Relaxed structures: I4/mcm W2B(001) on Im-3m W(110)

2 cells of W2B(001) on 9 of W(110), with [110] along [1-12]; the film is strained by +4.7% and −1.3% in the plane and −0.8% along its normal. The learned potential PET-MAD placed the film on the substrate, for up to three pairs of terminations. DFT then relaxed up to 6 Å on each side of the interface, with the rest of the substrate held and the rest of the film rigid, and the same atoms of each slab alone.

The interface (20 B and 94 W atoms), relaxed in r2SCAN+rVV10:
114
Lattice="0 7.7376 0 -8.2069 0 0 0 0 38.4" pbc="T T F"
W -7.294 1.292 7.487
W -4.559 1.292 7.487
W -1.823 1.292 7.487
W -8.206 3.872 7.487
W -5.47 3.872 7.487
W -2.735 3.872 7.487
W -6.382 6.451 7.487
W -3.647 6.451 7.487
W -0.911 6.451 7.487
W -8.206 0.001 9.638
W -5.47 0.001 9.638
W -2.734 0.001 9.638
W -6.382 2.58 9.638
W -3.646 2.58 9.638
W -0.911 2.58 9.638
W -7.294 5.16 9.638
W -4.558 5.16 9.638
W -1.823 5.16 9.638
W -7.295 1.29 11.866
W -4.559 1.29 11.866
W -1.824 1.29 11.866
W -5.471 3.869 11.866
W -2.736 3.869 11.866
W 0 3.869 11.866
W -6.383 6.448 11.866
W -3.647 6.448 11.866
W -0.912 6.448 11.866
W -5.47 0.007 14.095
W -2.732 0.01 14.1
W 0 0.003 14.1
W -6.382 2.583 14.093
W -3.643 2.586 14.098
W -0.911 2.584 14.104
W -7.296 5.161 14.098
W -4.555 5.166 14.095
W -1.824 5.164 14.1
W -7.294 1.285 16.333
W -4.555 1.323 16.329
W -8.205 3.877 16.319
W -5.463 3.88 16.315
W -2.726 3.88 16.348
W -6.382 6.465 16.314
W -3.647 6.462 16.323
W -0.91 6.459 16.341
W -1.82 1.293 16.352
W -5.473 0.05 18.538
W -6.363 2.608 18.529
W -7.259 5.18 18.528
W -4.586 5.197 18.526
W -2.8 7.713 18.537
W -0.843 2.564 18.576
W -3.631 2.651 18.627
W -1.809 5.153 18.584
W -8.187 7.691 18.627
W -7.334 1.445 20.828
W -4.519 1.425 20.845
W -5.784 3.951 20.826
W -1.724 0.161 20.896
W -3.266 5.29 20.892
W -0.361 5.349 20.898
W -6.02 6.616 20.851
W -1.86 2.852 20.951
B -7.943 3.399 21.919
B -3.852 7.258 21.924
B -3.903 3.381 22.144
B -7.935 7.27 22.146
W -5.852 0.148 23.201
W -3.193 1.412 23.221
W -0.417 1.524 23.22
W -5.982 2.774 23.211
W -1.784 4.037 23.246
W -7.282 5.269 23.215
W -4.537 5.388 23.216
W -1.839 6.643 23.216
B -3.88 3.392 24.234
B -7.952 7.266 24.221
B -7.973 3.399 24.542
B -3.855 7.267 24.52
W -1.764 0.151 25.563
W -7.292 1.411 25.571
W -4.539 1.513 25.572
W -1.855 2.77 25.57
W -5.852 4.016 25.56
W -3.194 5.285 25.572
W -0.424 5.384 25.571
W -5.971 6.652 25.562
B -7.966 3.399 26.612
B -3.863 7.268 26.612
B -3.861 3.4 26.837
B -7.964 7.269 26.837
W -5.892 0.135 27.94
W -3.204 1.439 27.92
W -0.415 1.492 27.918
W -5.932 2.795 27.941
W -1.788 4.003 27.94
W -7.308 5.308 27.92
W -4.519 5.36 27.918
W -1.829 6.664 27.941
B -3.862 3.398 29.003
B -7.966 7.267 29.003
B -7.962 3.399 29.082
B -3.859 7.267 29.082
W -7.314 1.465 30.239
W -4.509 1.468 30.242
W -3.21 5.334 30.239
W -0.405 5.337 30.242
W -1.806 0.121 30.277
W -1.809 2.809 30.274
W -5.91 3.99 30.277
W -5.912 6.678 30.274
B -3.859 3.401 30.933
B -7.962 7.27 30.933
B -7.966 3.399 30.955
B -3.862 7.268 30.955

The strained slab of I4/mcm W2B(001) alone (20 B and 40 W atoms), relaxed in r2SCAN+rVV10:
60
Lattice="0 7.7376 0 -8.2069 0 0 0 0 23.04" pbc="T T F"
W -1.654 0.191 6.516
W -7.31 1.366 6.517
W -4.497 1.634 6.516
W -1.946 2.808 6.517
W -5.757 4.06 6.516
W -3.207 5.235 6.517
W -0.394 5.503 6.516
W -6.05 6.677 6.517
B -7.955 3.434 7.281
B -3.852 7.303 7.281
B -3.852 3.434 7.812
B -7.955 7.303 7.812
W -5.83 0.162 8.78
W -3.202 1.423 8.785
W -0.399 1.576 8.785
W -5.978 2.838 8.779
W -1.726 4.031 8.78
W -7.305 5.292 8.785
W -4.502 5.445 8.785
W -1.875 6.707 8.779
B -3.852 3.434 9.792
B -7.956 7.303 9.792
B -7.955 3.434 10.149
B -3.852 7.303 10.149
W -1.738 0.185 11.136
W -7.279 1.441 11.139
W -4.529 1.559 11.139
W -1.863 2.814 11.136
W -5.841 4.054 11.136
W -3.175 5.309 11.139
W -0.425 5.428 11.139
W -5.966 6.683 11.136
B -7.957 3.434 12.185
B -3.853 7.303 12.185
B -3.851 3.435 12.411
B -7.955 7.304 12.411
W -5.882 0.17 13.514
W -3.195 1.474 13.493
W -0.406 1.527 13.492
W -5.923 2.83 13.514
W -1.779 4.038 13.514
W -7.298 5.343 13.493
W -4.509 5.396 13.492
W -1.819 6.699 13.514
B -3.853 3.433 14.576
B -7.956 7.302 14.576
B -7.952 3.434 14.656
B -3.849 7.303 14.656
W -7.304 1.5 15.813
W -4.499 1.503 15.815
W -1.799 2.844 15.847
W -3.2 5.369 15.813
W -0.395 5.372 15.815
W -5.902 6.713 15.847
W -1.796 0.157 15.85
W -5.9 4.025 15.85
B -7.956 3.434 16.529
B -3.849 3.436 16.506
B -7.952 7.305 16.506
B -3.853 7.303 16.529

The interface (20 B and 94 W atoms), relaxed in r2SCAN+rVV10:
114
Lattice="0 7.7376 0 -8.2069 0 0 0 0 38.4" pbc="T T F"
W -7.294 1.292 7.426
W -4.559 1.292 7.426
W -1.823 1.292 7.426
W -8.206 3.872 7.426
W -5.47 3.872 7.426
W -2.735 3.872 7.426
W -6.382 6.451 7.426
W -3.647 6.451 7.426
W -0.911 6.451 7.426
W -8.206 0.001 9.577
W -5.47 0.001 9.577
W -2.734 0.001 9.577
W -6.382 2.58 9.577
W -3.646 2.58 9.577
W -0.911 2.58 9.577
W -7.294 5.16 9.577
W -4.558 5.16 9.577
W -1.823 5.16 9.577
W -7.295 1.29 11.805
W -4.559 1.29 11.805
W -1.824 1.29 11.805
W -5.471 3.869 11.805
W -2.736 3.869 11.805
W 0 3.869 11.805
W -6.383 6.448 11.805
W -3.647 6.448 11.805
W -0.912 6.448 11.805
W -6.385 2.582 14.039
W -3.65 2.58 14.036
W -0.911 2.579 14.036
W -7.294 5.158 14.04
W -4.56 5.158 14.042
W -1.825 5.158 14.04
W -5.469 7.736 14.036
W -2.735 7.734 14.039
W -0.001 7.736 14.036
W -4.56 1.289 16.233
W -7.303 1.316 16.268
W -1.816 1.26 16.268
W -5.478 3.88 16.291
W -2.733 3.864 16.265
W -0.004 3.87 16.274
W -3.641 6.435 16.291
W -0.909 6.444 16.274
W -6.386 6.452 16.264
W -5.494 0.078 18.408
W -3.625 2.502 18.406
W -0.016 0.029 18.491
W -0.897 2.545 18.49
W -1.819 5.096 18.533
W -7.301 5.216 18.53
W -4.562 5.161 18.549
W -6.394 2.683 18.587
W -2.726 7.631 18.587
B -2.438 3.333 20.079
B -6.679 6.968 20.077
W -1.885 1.241 20.819
W -7.232 1.324 20.818
W -4.571 2.631 20.885
W -0.329 3.829 20.852
W -3.132 5.297 20.95
W -0.584 6.473 20.851
W -4.549 7.665 20.887
W -5.988 5.001 20.951
B -2.488 3.246 21.915
B -6.632 7.052 21.913
B -6.644 3.178 22.224
B -2.475 7.121 22.222
W -5.946 1.2 23.231
W -3.174 1.361 23.232
W -0.535 2.595 23.22
W -4.5 3.829 23.242
W -4.619 6.468 23.242
W -0.378 7.704 23.22
W -1.834 5.092 23.253
W -7.285 5.207 23.254
B -6.621 3.203 24.24
B -2.498 7.097 24.24
B -2.511 3.215 24.595
B -6.611 7.083 24.596
W -1.847 1.227 25.594
W -7.271 1.337 25.591
W -4.61 2.597 25.592
W -0.41 3.828 25.594
W -5.95 5.096 25.594
W -3.167 5.206 25.591
W -0.507 6.466 25.592
W -4.513 7.697 25.594
B -2.509 3.213 26.627
B -6.612 7.082 26.627
B -6.611 3.213 26.878
B -2.508 7.082 26.878
W -5.962 1.255 27.956
W -3.159 1.304 27.954
W -0.487 2.607 27.968
W -4.529 3.818 27.966
W -1.859 5.124 27.956
W -7.262 5.173 27.954
W -4.59 6.476 27.968
W -0.425 7.686 27.966
B -6.61 3.212 29.052
B -2.507 7.08 29.052
B -2.507 3.213 29.155
B -6.611 7.082 29.155
W -1.908 1.239 30.259
W -7.207 1.32 30.265
W -4.512 2.65 30.265
W -0.498 3.769 30.268
W -6.012 5.108 30.259
W -3.103 5.189 30.265
W -0.408 6.518 30.265
W -4.602 7.638 30.268
B -2.511 3.212 31.008
B -6.614 7.081 31.008

The strained slab of I4/mcm W2B(001) alone (20 B and 40 W atoms), relaxed in r2SCAN+rVV10:
60
Lattice="0 7.7376 0 -8.2069 0 0 0 0 24" pbc="T T F"
B -2.512 3.213 6.58
B -6.615 7.081 6.58
W -1.907 1.231 7.335
W -7.22 1.326 7.334
W -4.534 2.63 7.336
W -0.489 3.795 7.336
W -6.011 5.099 7.335
W -3.116 5.195 7.334
W -0.431 6.499 7.336
W -4.593 7.663 7.336
B -2.512 3.212 8.423
B -6.615 7.081 8.423
B -6.615 3.212 8.529
B -2.512 7.081 8.529
W -5.957 1.246 9.643
W -3.17 1.31 9.644
W -0.503 2.613 9.625
W -4.52 3.812 9.626
W -1.854 5.115 9.643
W -7.273 5.178 9.644
W -4.607 6.481 9.625
W -0.417 7.681 9.626
B -6.615 3.213 10.705
B -2.512 7.082 10.705
B -2.513 3.212 11.005
B -6.616 7.081 11.005
W -1.85 1.224 12
W -7.274 1.335 11.997
W -4.614 2.595 11.997
W -0.414 3.826 11.999
W -5.954 5.093 12
W -3.171 5.204 11.997
W -0.51 6.464 11.997
W -4.517 7.695 11.999
B -2.512 3.211 13.032
B -6.616 7.079 13.032
B -6.615 3.211 13.284
B -2.512 7.079 13.284
W -5.966 1.252 14.362
W -3.162 1.301 14.36
W -0.49 2.605 14.373
W -4.533 3.815 14.372
W -1.862 5.121 14.362
W -7.266 5.17 14.36
W -4.594 6.474 14.373
W -0.429 7.684 14.372
B -6.614 3.209 15.458
B -2.51 7.078 15.458
B -2.511 3.211 15.561
B -6.615 7.08 15.561
W -1.912 1.237 16.665
W -7.21 1.317 16.67
W -4.516 2.647 16.671
W -0.502 3.767 16.674
W -6.015 5.106 16.665
W -3.107 5.186 16.67
W -0.412 6.516 16.671
W -4.605 7.636 16.674
B -2.514 3.209 17.414
B -6.618 7.078 17.414

The interface (20 B and 94 W atoms), relaxed in r2SCAN+rVV10:
114
Lattice="0 7.7376 0 -8.2069 0 0 0 0 36" pbc="T T F"
W -7.294 1.292 6.567
W -4.559 1.292 6.567
W -1.823 1.292 6.567
W -8.206 3.872 6.567
W -5.47 3.872 6.567
W -2.735 3.872 6.567
W -6.382 6.451 6.567
W -3.647 6.451 6.567
W -0.911 6.451 6.567
W -8.206 0.001 8.718
W -5.47 0.001 8.718
W -2.734 0.001 8.718
W -6.382 2.58 8.718
W -3.646 2.58 8.718
W -0.911 2.58 8.718
W -7.294 5.16 8.718
W -4.558 5.16 8.718
W -1.823 5.16 8.718
W -7.295 1.29 10.946
W -4.559 1.29 10.946
W -1.824 1.29 10.946
W -5.471 3.869 10.946
W -2.736 3.869 10.946
W 0 3.869 10.946
W -6.383 6.448 10.946
W -3.647 6.448 10.946
W -0.912 6.448 10.946
W -6.383 2.579 13.176
W -3.647 2.579 13.175
W -0.913 2.579 13.175
W -7.297 5.159 13.181
W -4.557 5.16 13.178
W -1.822 5.16 13.182
W -5.471 7.736 13.181
W -2.738 7.735 13.183
W -0.003 7.735 13.178
W -7.304 1.268 15.413
W -4.57 1.31 15.393
W -1.831 1.275 15.397
W -8.197 3.847 15.392
W -5.464 3.889 15.413
W -2.73 3.882 15.397
W -6.383 6.447 15.41
W -0.918 6.436 15.437
W -3.643 6.459 15.437
W -5.465 0.059 17.61
W -0.914 2.453 17.586
W -3.648 2.705 17.586
W -7.303 5.097 17.608
W -2.772 0.047 17.659
W -6.384 2.578 17.686
W -1.788 5.111 17.653
W -4.578 5.256 17.703
W -8.19 7.638 17.703
B -6.383 6.443 19.182
B -2.281 2.567 19.363
B -2.279 6.443 19.384
B -6.384 2.573 19.765
W -7.037 0.646 20.148
W -4.348 1.909 20.06
W -0.213 3.236 20.061
W -5.729 4.5 20.146
W -0.219 5.844 20.138
W -4.34 7.038 20.139
W -1.565 0.638 20.185
W -2.99 4.506 20.179
B -2.28 2.573 21.222
B -6.383 6.441 21.245
B -2.28 6.44 21.303
B -6.382 2.572 21.495
W -5.714 0.573 22.507
W -2.955 0.661 22.493
W -0.282 1.988 22.483
W -4.276 3.157 22.483
W -1.604 4.484 22.491
W -7.051 4.572 22.508
W -4.336 5.801 22.489
W -0.223 7.081 22.49
B -6.383 2.574 23.53
B -2.279 6.442 23.596
B -2.281 2.572 23.824
B -6.384 6.441 23.835
W -7.043 0.695 24.849
W -4.382 1.954 24.849
W -2.939 4.563 24.849
W -0.279 5.823 24.849
W -1.618 0.584 24.852
W -0.182 3.185 24.851
W -5.722 4.453 24.852
W -4.285 7.054 24.851
B -2.28 2.57 25.869
B -6.383 6.439 25.869
B -6.384 2.57 26.181
B -2.28 6.438 26.181
W -5.738 0.573 27.213
W -2.925 0.7 27.21
W -0.282 1.972 27.224
W -4.278 3.168 27.219
W -1.635 4.442 27.213
W -7.028 4.569 27.21
W -4.385 5.841 27.224
W -0.175 7.037 27.219
B -6.384 2.57 28.197
B -2.28 6.439 28.197
B -2.285 2.57 28.68
B -6.388 6.438 28.68
W -1.665 0.504 29.475
W -7.003 0.767 29.474
W -4.479 1.98 29.48
W -0.08 3.152 29.487
W -5.769 4.373 29.475
W -2.899 4.636 29.474
W -0.376 5.849 29.48
W -4.183 7.02 29.487

The strained slab of I4/mcm W2B(001) alone (20 B and 40 W atoms), relaxed in r2SCAN+rVV10:
60
Lattice="0 7.7376 0 -8.2069 0 0 0 0 23.04" pbc="T T F"
B -6.387 2.573 6.495
B -2.284 2.573 6.484
B -6.387 6.441 6.484
B -2.284 6.442 6.495
W -7.048 0.64 7.214
W -1.623 0.637 7.215
W -4.345 1.976 7.181
W -0.223 3.17 7.181
W -5.726 4.505 7.215
W -2.945 4.509 7.214
W -0.241 5.845 7.181
W -4.326 7.038 7.181
B -6.387 2.572 8.441
B -2.284 2.573 8.353
B -6.387 6.441 8.353
B -2.284 6.441 8.441
W -5.735 0.605 9.539
W -2.935 0.671 9.54
W -0.261 1.986 9.514
W -4.306 3.16 9.514
W -7.039 4.54 9.54
W -1.632 4.474 9.539
W -4.365 5.855 9.514
W -0.203 7.028 9.514
B -6.387 2.574 10.621
B -2.283 6.442 10.621
B -2.285 2.572 10.873
B -6.389 6.441 10.873
W -1.622 0.584 11.895
W -7.047 0.695 11.892
W -4.386 1.955 11.892
W -0.186 3.186 11.894
W -5.726 4.453 11.895
W -2.943 4.564 11.892
W -0.283 5.824 11.892
W -4.289 7.054 11.894
B -2.284 2.571 12.911
B -6.388 6.439 12.911
B -6.388 2.57 13.224
B -2.285 6.438 13.224
W -5.742 0.573 14.256
W -2.929 0.7 14.252
W -0.286 1.972 14.267
W -4.282 3.168 14.262
W -1.639 4.442 14.256
W -7.032 4.569 14.252
W -4.389 5.841 14.267
W -0.179 7.037 14.262
B -6.388 2.57 15.239
B -2.284 6.439 15.239
B -2.289 2.57 15.723
B -6.393 6.439 15.723
W -1.669 0.504 16.518
W -7.007 0.767 16.517
W -4.483 1.98 16.523
W -0.084 3.152 16.53
W -5.773 4.373 16.518
W -2.903 4.636 16.517
W -0.38 5.849 16.523
W -4.187 7.021 16.53
